Relaxed structures: Pa-3 CuS2(110) on Pnma YScO3(001)

1 cell of CuS2(110) on 1 of YScO3(001), with [001] along [100]; the film is strained by −0.8% and −3.2% in the plane and +2.0% along its normal. The learned potential PET-MAD placed the film on the substrate, for up to three pairs of terminations. DFT then relaxed up to 6 Å on each side of the interface, with the rest of the substrate held and the rest of the film rigid, and the same atoms of each slab alone.

The interface (12 Cu, 42 O, 24 S, 14 Sc and 14 Y atoms), relaxed in r2SCAN+rVV10:
106
Lattice="5.7148 0 0 0 7.8883 0 0 0 44.8" pbc="T T F"
O 2.092 0.181 6.933
O 2.09 3.762 6.929
O 0.326 5.915 7.198
Y 3.076 1.974 7.669
Sc 0.224 3.983 7.714
Y 2.609 5.918 7.701
Sc 0.224 7.848 7.719
O 5.346 1.972 7.965
O 4.062 4.486 8.786
O 4.067 7.343 8.788
O 1.082 4.363 9.476
O 1.086 7.458 9.476
O 2.532 1.971 9.744
Y 5.357 5.912 10.254
Sc 2.9 3.961 10.421
Sc 2.902 7.87 10.421
Y 0.382 1.973 10.531
O 3.196 5.916 11.122
O 4.611 0.572 11.461
O 4.612 3.376 11.46
O 1.756 0.532 12.093
O 1.756 3.413 12.093
O 0.326 5.916 12.416
Y 3.221 1.972 13.016
Sc 0 0 13.118
Sc 0 3.944 13.118
Y 2.494 5.916 13.221
O 5.389 1.972 13.821
O 3.959 4.476 14.144
O 3.959 7.357 14.144
O 1.102 4.476 14.802
O 1.102 7.357 14.802
O 2.531 1.972 15.125
Y 5.351 5.916 15.724
Sc 2.857 0 15.827
Sc 2.857 3.944 15.827
Y 0.364 1.972 15.929
O 3.183 5.916 16.529
O 4.613 0.532 16.852
O 4.613 3.413 16.852
O 1.756 0.532 17.51
O 1.756 3.413 17.51
O 0.326 5.916 17.833
Y 3.221 1.972 18.433
Sc 0 0 18.535
Sc 0 3.944 18.535
Y 2.494 5.916 18.638
O 5.389 1.972 19.238
O 3.959 4.476 19.561
O 3.959 7.357 19.561
O 1.133 4.479 20.205
O 1.151 7.332 20.183
O 2.538 1.984 20.57
Y 5.348 5.922 21.146
Sc 2.86 0.02 21.237
Sc 2.857 3.933 21.235
Y 0.365 1.989 21.355
O 3.153 5.921 21.937
O 4.763 0.311 22.05
O 4.735 3.644 22.093
O 1.741 0.577 22.934
O 1.741 3.465 23.027
O 0.328 5.911 23.402
Sc 5.585 0.035 23.838
Sc 5.531 3.917 23.885
Y 2.526 5.842 23.97
Y 2.957 1.968 24.232
O 5.182 1.974 24.277
O 3.807 7.539 24.788
O 3.683 4.186 24.861
S 1.597 7.762 26
S 0.499 4.576 26.612
S 1.686 2.948 26.789
Cu 3.904 3.851 26.772
Cu 3.807 7.699 26.758
S 0.273 7.762 27.528
S 3.215 5.769 27.989
S 3.295 1.001 28.716
S 4.424 2.677 28.686
Cu 0.985 1.826 28.751
Cu 0.93 5.784 28.753
S 4.407 5.773 29.625
S 1.563 3.8 29.979
S 0.414 0.707 30.804
Cu 3.86 3.789 30.818
S 1.547 6.93 30.805
Cu 3.83 7.767 30.813
S 0.413 3.806 31.641
S 3.27 1.824 32.071
Cu 0.988 5.788 32.843
Cu 1 1.819 32.868
S 3.281 4.951 32.882
S 4.404 6.618 32.882
S 4.435 1.821 33.727
S 1.577 7.725 34.088
S 0.398 4.634 34.836
S 1.634 3.036 34.862
Cu 3.884 3.817 34.981
Cu 3.767 7.715 35.006
S 0.346 7.713 35.722
S 3.297 5.718 36.396
Cu 0.979 1.78 36.601
Cu 0.926 5.781 36.736
S 3.196 1.082 37.031
S 4.529 2.597 37.001
S 4.671 5.693 37.904

The strained slab of Pa-3 CuS2(110) alone (12 Cu and 24 S atoms), relaxed in r2SCAN+rVV10:
36
Lattice="5.7148 0 0 0 7.8883 0 0 0 25.6" pbc="T T F"
S 1.772 0 6.749
S 0.307 4.589 7.602
S 1.65 3.074 7.66
Cu 3.736 7.773 7.871
Cu 3.823 3.889 8.022
S 0.406 7.847 8.26
S 3.176 5.852 8.913
Cu 0.872 5.836 9.644
Cu 0.999 1.858 9.676
S 3.241 1.041 9.804
S 4.463 2.641 9.791
S 4.391 5.829 10.549
S 1.552 3.852 10.919
S 0.39 0.72 11.743
S 1.52 6.939 11.74
Cu 3.847 3.847 11.797
Cu 3.806 7.775 11.803
S 0.397 3.842 12.592
S 3.254 1.861 13.022
Cu 0.984 1.856 13.819
S 3.265 4.988 13.833
Cu 0.972 5.825 13.794
S 4.388 6.655 13.833
S 4.419 1.858 14.678
S 1.56 7.762 15.04
S 1.617 3.073 15.813
S 0.382 4.671 15.787
Cu 3.867 3.854 15.932
Cu 3.75 7.752 15.957
S 0.33 7.749 16.674
S 3.281 5.755 17.347
Cu 0.963 1.817 17.552
Cu 0.91 5.817 17.686
S 3.18 1.119 17.982
S 4.513 2.634 17.952
S 4.655 5.73 18.855
